Relaxed surfaces of KSc8S6Se6 (P-3m1)

Miller indices refer to the conventional cell with roughly a = 7.6 Å, c = 11.1 Å. A slab's termination, or an adsorbate's site, needn't be the most stable one. Unless it was free, the lattice is the bulk crystal's, which may come from another functional.

A (0001) slab (2 K, 12 S, 16 Sc and 12 Se atoms), relaxed in r2SCAN:
42
Lattice="7.5543 0 0 0 13.0844 0 0 0 26.7844" pbc="T T F"
K 0 13.068 8.084
Se 0 2.19 10.336
Se 1.888 5.45 10.311
Se 5.666 5.45 10.311
Se 3.777 8.731 10.312
Se 1.904 11.988 10.337
Se 5.65 11.988 10.337
S 3.777 2.166 10.517
S 0 8.739 10.506
Sc 3.777 4.351 11.721
Sc 1.874 7.644 11.717
Sc 5.68 7.644 11.717
Sc 1.918 1.107 11.779
Sc 5.636 1.107 11.779
Sc 0 4.397 11.75
Sc 0 10.866 11.78
Sc 3.777 10.869 11.791
S 0 0 13.401
S 1.889 3.271 13.392
S 5.666 3.271 13.392
S 3.777 6.542 13.383
S 0 6.551 13.384
S 1.889 9.813 13.392
S 5.666 9.813 13.392
S 3.777 13.075 13.401
Sc 3.777 2.146 15.034
Sc 1.859 5.435 15.006
Sc 5.696 5.435 15.006
Sc 0 8.757 14.993
Sc 3.777 8.76 15.005
Sc 0 2.192 15.064
Sc 1.903 11.983 15.068
Sc 5.651 11.983 15.068
S 0 4.376 16.267
S 3.777 10.887 16.278
Se 3.777 4.352 16.449
Se 1.873 7.638 16.447
Se 5.681 7.638 16.447
Se 1.889 1.092 16.474
Se 5.666 1.092 16.474
Se 0 10.896 16.473
K 3.777 6.558 18.701

A (01-12) slab (3 K, 18 S, 24 Sc and 18 Se atoms), relaxed in r2SCAN with the first 24 atoms held:
63
Lattice="7.5543 0 0 0 17.2392 0 0 0 28.0259" pbc="T T F"
Se 1.894 16.071 11.727
Se 5.661 16.071 11.727
Se 3.777 8.623 12.04
S 0 8.493 12.182
Sc 1.865 6.872 12.419
Sc 5.69 6.872 12.419
S 0 4.965 12.945
S 3.777 4.965 12.945
K 0 13.585 12.945
Sc 1.865 3.059 13.472
Sc 5.69 3.059 13.472
S 0 1.438 13.708
Se 3.777 1.308 13.851
Se 1.894 11.099 14.164
Se 5.661 11.099 14.164
Sc 0 9.323 14.521
Sc 3.777 9.334 14.551
S 1.889 7.448 15.075
S 5.666 7.448 15.075
Sc 0 5.562 15.599
Sc 3.777 5.573 15.628
Se 1.883 3.797 15.986
Se 5.671 3.797 15.986
Se 0 13.589 16.299
Se 0 3.55 7.732
S 3.777 3.472 7.909
Sc 1.907 1.915 8.441
Sc 5.647 1.915 8.441
S 0 0.088 8.701
S 3.777 0.119 8.712
S 3.777 13.898 8.762
K 3.777 8.78 8.907
Se 0 13.654 9.159
Sc 1.905 15.321 9.215
Sc 5.649 15.321 9.215
Se 1.886 6.188 9.862
Se 5.668 6.188 9.862
Sc 0 4.417 10.267
Sc 3.777 4.409 10.259
S 1.889 2.525 10.866
S 5.666 2.525 10.866
Sc 3.777 0.574 11.347
Sc 0 0.588 11.369
S 3.777 13.522 16.415
Sc 1.933 11.888 16.665
Sc 5.621 11.888 16.665
S 0 9.913 17.141
S 3.777 9.924 17.146
K 3.777 0.98 17.307
Sc 1.903 7.972 17.751
Sc 5.651 7.972 17.751
S 3.777 6.384 17.987
Se 0 6.262 18.133
Sc 3.777 14.293 18.781
Sc 0 14.359 18.784
Se 1.911 15.98 19.04
Se 5.643 15.98 19.04
S 1.879 12.342 19.314
S 5.675 12.342 19.314
Sc 0 10.528 19.568
Sc 3.777 10.531 19.581
Se 1.89 8.879 20.259
Se 5.664 8.879 20.259

A (12-32) slab (5 K, 30 S, 40 Sc and 30 Se atoms), relaxed in r2SCAN with the first 39 atoms held:
105
Lattice="13.5298 0 0 5.094 18.1193 0 0 0 26.714" pbc="T T F"
S 11.698 18.044 11.253
Sc 4.538 1.295 11.379
Sc 13.823 10.383 11.35
S 2.109 2.557 11.658
K 4.656 11.616 11.658
S 11.421 11.616 11.658
Sc 13.21 3.818 11.938
Sc 9.018 12.85 11.967
S 11.144 5.188 12.064
Se 6.766 14.178 12.146
Se 5.712 3.445 12.312
Se 15.018 12.51 12.306
Sc 3.47 4.785 12.524
Sc 12.769 13.819 12.511
S 14.584 6.003 12.79
S 10.366 15.062 12.79
Sc 12.169 7.22 13.055
Sc 7.963 16.306 13.068
Se 9.926 8.561 13.268
Se 5.714 17.614 13.274
Se 13.967 15.947 13.434
S 4.495 6.817 13.516
Sc 2.429 8.187 13.641
Sc 11.714 17.275 13.613
S 4.218 0.389 13.921
K 10.983 0.389 13.921
S 13.53 9.449 13.921
Sc 1.815 1.623 14.229
Sc 11.101 10.71 14.201
S 9.035 12.08 14.326
Se 13.093 2.95 14.408
Se 7.815 1.283 14.568
Se 3.603 10.337 14.575
Sc 5.566 2.592 14.774
Sc 14.891 11.677 14.787
S 3.163 3.835 15.053
S 12.475 12.895 15.053
Sc 14.29 5.078 15.331
Sc 10.06 14.112 15.318
Se 14.235 7.514 7.533
Se 9.35 16.203 7.728
S 1.071 1.897 7.829
Se 10.351 4.026 8.086
Se 6.198 13.034 8.171
Sc 2.79 0.039 8.342
Sc 12.641 9.269 8.277
S 10.427 10.515 8.254
Sc 12.431 2.766 8.64
Sc 8.219 11.707 8.738
Se 4.539 2.021 8.822
S 5.712 16.868 8.897
S 13.846 11.227 8.964
Sc 2.393 3.418 9.281
Se 9.073 7.283 9.439
Sc 11.734 12.488 9.352
Sc 7.228 14.998 9.448
K 7.149 4.505 9.459
S 13.619 4.73 9.572
S 9.465 13.646 9.613
Sc 11.171 5.877 9.68
Se 3.599 5.631 9.96
Sc 14.862 6.988 9.98
Se 12.846 14.732 9.976
Sc 10.562 16.059 10.152
S 12.456 8.199 10.572
Sc 9.997 9.264 10.699
Sc 0.804 0.325 10.813
S 8.31 17.302 10.767
Se 12.037 1.624 10.894
Se 7.775 10.66 11.01
Se 16.06 9.04 11.128
Se 12.06 6.419 15.586
Se 7.848 15.476 15.615
Se 6.809 4.755 15.767
S 15.995 13.752 15.777
K 6 12.722 15.913
Sc 4.561 6.157 15.969
Sc 13.928 15.228 16
S 2.14 7.263 16.134
K 8.726 7.46 16.102
S 11.444 16.307 16.122
S 1.86 0.813 16.631
Sc 13.318 8.46 16.714
Se 11.021 9.815 16.749
Sc 9.044 17.558 16.689
Sc 7.681 0.583 17.107
Sc 3.436 9.587 17.085
S 5.179 1.706 17.152
Se 5.537 8.174 17.208
S 14.508 10.762 17.186
Se 14.858 17.255 17.173
Sc 2.875 2.933 17.357
Sc 12.225 12.024 17.366
Se 14.14 4.138 17.845
Se 9.925 13.206 17.847
Sc 6.352 3.679 18.034
Sc 15.664 12.795 17.964
Sc 1.934 6.198 18.436
Sc 11.26 15.271 18.424
S 4.15 4.92 18.454
Se 4.236 11.56 18.544
S 13.479 14.013 18.454
S 8.212 2.381 18.638
S 13.974 7.934 19.022
Se 9.704 17.057 19.155

A (01-11) slab (2 K, 12 S, 16 Sc and 12 Se atoms), relaxed in r2SCAN with the first 21 atoms held:
42
Lattice="7.5543 0 0 -3.7771 12.9919 0 0 0 24.8103" pbc="T T F"
Se -1.883 10.891 10.706
Se 1.883 10.891 10.706
Sc 0 12.686 10.919
S 1.889 1.647 11.042
S 5.666 1.647 11.042
K 3.777 8.143 11.042
Sc 3.777 12.686 10.95
Sc 3.777 3.6 11.134
Sc 0 3.601 11.166
Se 1.883 5.395 11.378
Se 5.671 5.395 11.378
S 3.777 12.704 13.432
Se 0 12.534 13.524
Sc 1.865 1.321 13.74
Sc 5.69 1.321 13.74
S 0 3.294 13.868
S 3.777 3.294 13.868
Sc 1.865 5.268 13.996
Sc 5.69 5.268 13.996
Se 3.777 7.047 14.212
S 0 6.877 14.304
S 0 9.845 7.188
Se 3.777 9.431 7.546
Sc -1.879 10.998 8.075
Sc 1.879 10.998 8.075
S 0 0.088 8.25
S 3.777 0.119 8.279
Se 0 3.679 8.492
Sc 1.908 1.897 8.554
Sc 5.647 1.897 8.554
S 3.777 3.546 8.617
Sc 3.777 3.052 16.348
Se 1.893 1.227 16.443
Se 5.661 1.227 16.443
Sc 0 3.035 16.354
K 0 10.963 16.51
S 1.897 4.831 16.683
S 5.657 4.831 16.683
Sc 0 6.84 16.785
Sc 3.777 6.911 16.807
Se -1.865 8.359 17.582
Se 1.865 8.359 17.582

A (12-31) slab (5 K, 30 S, 40 Sc and 30 Se atoms), relaxed in r2SCAN with the first 34 atoms held:
105
Lattice="13.5298 0 0 -2.9851 16.9788 0 0 0 27.9279" pbc="T T F"
S 4.495 0.57 11.732
Se 0.615 5.493 12.61
Se 5.89 13.99 12.603
Sc 0.76 2.889 12.7
Sc 6.007 11.373 12.683
S 1.054 0.185 12.753
Sc 6.647 5.976 12.823
K -0.438 8.675 12.753
S 6.327 8.675 12.753
Sc -1.636 14.461 12.806
Se 6.764 3.359 12.903
Se -1.491 11.856 12.897
Se 2.729 8.393 13.82
S 8.159 16.78 13.774
Sc 2.857 5.778 13.937
Sc 8.142 14.301 13.906
Sc 3.47 0.376 13.985
S 3.163 3.077 13.961
Sc 8.729 8.831 14.015
S 8.436 11.566 13.961
S 8.713 6.353 14.147
Se 0.612 14.74 14.101
Se -0.437 2.795 15.018
Se 4.832 11.276 15.024
Sc 13.21 0.178 15.098
Sc 4.978 8.672 15.115
Sc 5.566 3.265 15.221
S 5.272 5.969 15.168
Sc 10.865 11.76 15.238
K 3.78 14.458 15.168
S 10.545 14.458 15.168
Se 5.712 0.661 15.312
Se 10.982 9.143 15.318
S 1.832 5.584 16.189
Se 3.264 10.572 7.252
S 4.043 5.916 7.351
Se 2.47 1.205 7.7
Sc 3.324 8.207 8
Sc 3.224 3.618 8.165
S 0.848 4.614 8.21
Se 5.256 13.564 8.451
Sc 0.327 2.334 9.013
Sc 5.032 11.16 9.083
S 10.77 11.999 9.132
Se 5.651 3.211 9.172
S 5.435 8.473 9.271
S 10.554 16.778 9.303
Sc 5.513 5.807 9.374
Sc 10.952 14.35 9.488
K 0.949 11.611 9.559
Se 1.701 8.161 10.016
Se 6.991 16.591 9.982
Sc 6.907 14.077 10.243
Sc 2.468 0.284 10.257
Sc 1.849 5.528 10.335
Se 7.894 6.105 10.435
S 7.376 11.305 10.42
K 8.805 2.645 10.468
Se -0.271 14.607 10.468
S 2.227 2.91 10.581
Sc 7.604 8.699 10.618
Se 12.189 2.635 11.059
S 3.898 11.023 11.306
Sc 9.846 11.566 11.347
Sc 12.035 0.012 11.387
Sc 3.96 8.533 11.518
Sc 4.558 3.029 11.568
S 4.232 5.82 11.599
Se 9.972 8.964 11.621
S 9.49 14.236 11.553
S 7.376 8.838 16.341
Se 6.951 14.202 16.267
S 2.112 0.398 16.35
Sc 7.712 6.12 16.391
Sc 7.022 11.588 16.378
Sc 1.788 3.114 16.49
Se 7.857 3.522 16.548
Sc -0.417 14.59 16.59
S -0.756 12.114 16.84
Sc 3.986 5.925 17.3
S 9.371 11.739 17.345
Se 11.9 0.063 17.455
S 4.258 3.334 17.483
Se 3.709 8.496 17.486
Sc 9.77 9.11 17.564
Sc 4.705 0.579 17.693
Sc 9.154 14.394 17.721
Se 9.866 6.523 17.935
Se 1.682 15.026 17.894
K 10.986 3.3 18.059
Sc 0.681 0.307 18.423
S 6.195 6.149 18.61
Sc 6.049 8.837 18.558
S 6.104 11.296 18.662
S -1.923 14.86 18.662
Se 0.889 2.761 18.892
Sc 6.612 3.428 18.86
Sc 11.319 12.32 18.87
S 6.266 1.147 19.374
Se 10.845 9.952 19.814
Sc 8.333 11.024 19.767
Sc 8.256 6.451 19.957
Se 9.112 13.43 20.219
S 7.484 8.738 20.61
Se 8.352 4.078 20.673

A (02-21) slab (4 K, 24 S, 32 Sc and 24 Se atoms), relaxed in r2SCAN with the first 33 atoms held:
84
Lattice="7.5543 0 0 -3.7771 23.3827 0 0 0 27.8406" pbc="T T F"
Sc 1.865 10.722 11.89
Sc 5.69 10.722 11.89
Sc 0 22.432 11.899
Sc 3.777 22.425 11.929
S 1.889 0.915 12.491
S 5.666 0.915 12.491
S 0 12.607 12.491
S 3.777 12.607 12.491
Sc 0 2.781 13.083
Sc 3.777 2.788 13.052
Sc -1.865 14.491 13.092
Sc 1.865 14.491 13.092
Se 1.883 4.471 13.723
Se 5.671 4.471 13.723
Se 3.777 16.165 13.731
S 0 15.978 13.78
K 3.777 7.219 14.061
S 3.777 21.842 14.342
Se 1.883 9.966 14.399
Se 5.671 9.966 14.399
Se 0 21.655 14.39
Sc 0 11.656 15.039
Sc -1.912 23.329 15.03
Sc 1.912 23.329 15.03
Sc 3.777 11.649 15.07
S 0 1.83 15.631
S 3.777 1.83 15.631
S -1.889 13.522 15.631
S 1.889 13.522 15.631
Sc 1.865 3.715 16.232
Sc 5.69 3.715 16.232
Sc 0 15.394 16.192
Sc 3.777 15.388 16.223
Se 1.856 8.691 7.628
Se 5.698 8.691 7.628
S 0 20.533 7.63
Se 3.777 20.139 7.78
Sc 3.777 9.873 8.749
Sc 0 10.022 8.73
Sc -1.871 21.496 8.734
Sc 1.871 21.496 8.734
K 0 6.502 9.316
S 0 0.083 9.399
S 3.777 0.096 9.413
S -1.904 11.84 9.396
S 1.904 11.84 9.396
Sc 1.924 1.728 10.138
Sc 5.63 1.728 10.138
Sc 0 13.48 10.147
Sc 3.777 13.469 10.15
Se 0 3.494 10.464
Se -1.885 15.251 10.5
Se 1.885 15.251 10.5
K 3.777 18.089 10.548
S 3.777 3.348 10.57
S 0 9.244 11.116
Se 3.777 9.03 11.215
Se -1.879 20.748 11.251
Se 1.879 20.748 11.251
S 0 5.176 16.926
Se 3.777 5.368 16.905
Se -1.897 17.062 16.877
Se 1.897 17.062 16.877
S 3.777 11.078 17.515
Se 0 10.912 17.603
Se -1.893 22.584 17.614
Se 1.893 22.584 17.614
K 0 19.731 17.657
Sc 0 0.989 17.995
Sc 3.777 0.997 17.988
Sc -1.903 12.654 17.982
Sc 1.903 12.654 17.982
S 1.894 2.607 18.697
S 5.661 2.607 18.697
S 0 14.331 18.709
S 3.777 14.315 18.695
Sc 0 4.593 19.386
Sc 3.777 4.582 19.437
Sc -1.912 16.29 19.395
Sc 1.912 16.29 19.395
Se 0 17.637 20.352
S 3.777 17.287 20.472
Se 1.88 5.654 20.634
Se 5.674 5.654 20.634

A (12-32) slab (5 K, 30 S, 40 Sc and 30 Se atoms), relaxed in r2SCAN with the first 39 atoms held:
105
Lattice="13.5298 0 0 5.094 18.1193 0 0 0 27.8361" pbc="T T F"
Sc 13.21 3.818 11.938
Sc 9.018 12.85 11.967
S 11.144 5.188 12.064
Se 6.766 14.178 12.146
Se 5.712 3.445 12.312
Se 15.018 12.51 12.306
Sc 3.47 4.785 12.524
Sc 12.769 13.819 12.511
S 14.584 6.003 12.79
S 10.366 15.062 12.79
Sc 12.169 7.22 13.055
Sc 7.963 16.306 13.068
Se 9.926 8.561 13.268
Se 5.714 17.614 13.274
Se 13.967 15.947 13.434
S 4.495 6.817 13.516
Sc 2.429 8.187 13.641
Sc 11.714 17.275 13.613
S 4.218 0.389 13.921
K 10.983 0.389 13.921
S 13.53 9.449 13.921
Sc 1.815 1.623 14.229
Sc 11.101 10.71 14.201
S 9.035 12.08 14.326
Se 13.093 2.95 14.408
Se 7.815 1.283 14.568
Se 3.603 10.337 14.575
Sc 5.566 2.592 14.774
Sc 14.891 11.677 14.787
S 3.163 3.835 15.053
S 12.475 12.895 15.053
Sc 14.29 5.078 15.331
Sc 10.06 14.112 15.318
Se 12.041 6.387 15.537
Se 7.818 15.452 15.53
Se 6.764 4.719 15.697
S 15.916 13.709 15.779
Sc 4.511 6.047 15.876
Sc 13.85 15.079 15.904
Se 9.315 16.257 7.73
S 1.037 1.938 7.818
Se 10.346 4.121 8.101
Sc 2.764 0.119 8.326
Sc 12.413 2.851 8.644
Se 4.525 2.07 8.81
S 13.318 11.028 8.835
S 5.75 16.808 8.914
Sc 2.363 3.431 9.326
Se 9.115 7.432 9.371
Sc 11.73 12.68 9.409
K 7.205 4.683 9.545
S 13.632 4.844 9.493
S 9.468 13.674 9.594
Sc 11.159 5.992 9.719
Sc 7.475 15.239 9.663
Se 3.58 5.661 9.977
Se 12.942 14.79 10.01
Sc 10.592 16.034 10.114
Sc 14.845 6.883 10.477
S 12.536 8.107 10.611
Sc 0.787 0.343 10.81
Sc 9.975 9.301 10.817
S 8.33 17.342 10.763
Se 12.027 1.647 10.874
Se 7.943 10.772 10.864
Se 16.061 9.073 11.094
Sc 13.789 10.408 11.126
S 11.72 18.015 11.221
Sc 4.605 1.301 11.344
K 4.814 11.369 11.583
S 2.096 2.57 11.703
S 11.458 11.613 11.712
K 5.757 12.85 15.876
S 2.126 7.274 16.128
S 11.355 16.331 16.114
Sc 13.205 8.504 16.507
S 1.825 0.832 16.627
K 8.978 7.069 16.697
Se 10.982 9.868 16.713
Sc 9.008 17.603 16.679
Se 5.768 8.213 16.868
Se 14.901 17.187 16.919
Sc 7.749 0.522 17.052
Sc 3.452 9.44 17.091
S 14.527 10.632 17.092
S 5.206 1.747 17.195
Sc 2.89 2.918 17.357
Sc 12.256 11.954 17.77
Se 9.872 13.169 17.822
Se 14.204 4.182 17.861
Sc 15.356 12.799 18.132
Sc 6.667 3.797 18.154
S 4.14 4.99 18.324
S 13.342 14.316 18.281
Sc 11.083 15.294 18.413
S 8.446 2.284 18.475
Sc 1.868 6.402 18.489
S 13.411 7.821 18.925
Se 3.798 11.36 18.877
Sc 5.394 6.982 19.096
Se 9.463 17.026 19.137
Sc 14.915 9.731 19.478
Se 7.497 5.784 19.622
S 3.27 8.075 19.758
Se 13.513 11.714 20.131

A (21-32) slab (5 K, 30 S, 40 Sc and 30 Se atoms), relaxed in r2SCAN with the first 50 atoms held:
105
Lattice="13.5298 0 0 -5.094 18.1193 0 0 0 29.7207" pbc="T T F"
Sc 8.729 6.142 12.121
Sc -0.556 15.229 12.15
Se 7.815 0.296 12.299
Se -1.491 9.362 12.306
S 1.832 2.297 12.816
Se 5.89 11.435 12.889
Sc 4.978 5.556 13.066
Sc 9.183 14.602 13.091
Sc 7.688 2.74 13.238
S 8.436 8.671 13.165
S -0.876 17.73 13.165
K 5.889 17.73 13.165
Sc -1.636 11.785 13.264
Se 10.982 5.906 13.44
S 1.51 15.045 13.514
Se 4.832 7.98 14.024
Se -4.474 17.045 14.03
Sc 3.898 2.112 14.18
Sc 8.142 11.199 14.208
S 7.381 5.225 14.296
S -1.931 14.284 14.296
Sc 10.865 8.337 14.413
Sc 1.526 17.369 14.384
Se 9.93 2.47 14.568
Se 0.612 11.523 14.562
S 8.159 13.524 15.079
Se 3.781 4.543 15.152
Sc -2.225 16.783 15.329
S 6.327 1.779 15.428
Sc 7.074 7.71 15.354
S -2.985 10.838 15.428
K 3.78 10.838 15.428
Sc 9.784 4.893 15.526
Sc 0.485 13.967 15.501
Se 3.779 17.134 15.703
S -0.599 8.153 15.777
Se 2.723 1.088 16.287
Se 6.947 10.153 16.293
Sc -3.305 13.34 16.442
Sc 6.033 4.307 16.471
S 9.49 7.392 16.559
Sc -0.583 10.477 16.647
S 0.178 16.452 16.559
Sc 8.756 1.445 16.676
Se 12.033 4.631 16.825
Se 2.727 13.697 16.831
S 6.05 6.632 17.341
Se -3.422 15.77 17.415
Sc 4.966 0.818 17.617
Sc 9.196 9.891 17.592
Se 6.706 5.451 7.768
Se 4.716 2.216 9.124
Sc 7.324 7.496 9.05
S 9.393 11.366 9.176
S 6.372 9.711 9.683
Sc 6.376 4.221 9.932
Se 9.734 7.331 9.922
Se 0.43 16.363 10.05
Sc -3.238 13.376 10.296
Sc 7.385 11.867 10.704
Se 7.676 14.416 10.82
Sc 5.537 0.483 11.04
Sc 3.207 3.246 10.985
Sc 9.78 9.701 11.041
Se -0.775 12.846 11.02
S 8.55 3.829 11.133
S 6.396 6.54 11.146
S -2.903 15.752 11.123
Se 3.085 5.706 11.217
Sc 6.178 9 12.043
Sc -3.085 17.964 12.142
S 5.343 3.083 12.276
S 9.531 12.05 12.304
K 0.724 6.741 13.173
K 1.833 3.861 17.665
S 8.377 3.979 17.703
Sc -1.878 7.096 17.669
S -0.93 13.008 17.674
Sc 2.893 16.085 17.975
S 10.772 1.339 18.124
Se 1.458 10.351 18.313
S 7.354 0.443 18.644
Se 9.011 12.308 18.554
Se 4.987 3.211 18.653
S -2.005 9.54 18.666
Sc 1.341 12.8 18.718
Sc 10.573 3.712 18.868
Sc 8.018 6.431 18.92
Sc -1.233 15.448 18.863
Se 7.998 8.923 19.747
S -1.133 17.849 19.679
S 10.622 6.221 19.813
S 1.241 15.092 19.814
Se 4.726 16.187 19.811
K 8.015 15.127 19.868
Sc -2.377 11.955 19.979
Sc 9.447 0.586 20.13
Sc 7.25 3.119 20.234
Sc 1.061 17.458 20.584
Sc 10.336 8.622 20.657
Se -2.226 14.309 20.911
S 9.751 2.909 20.98
Se 6.965 5.452 20.99
S -2.63 10.543 21.909
Se 7.269 1.041 22.025
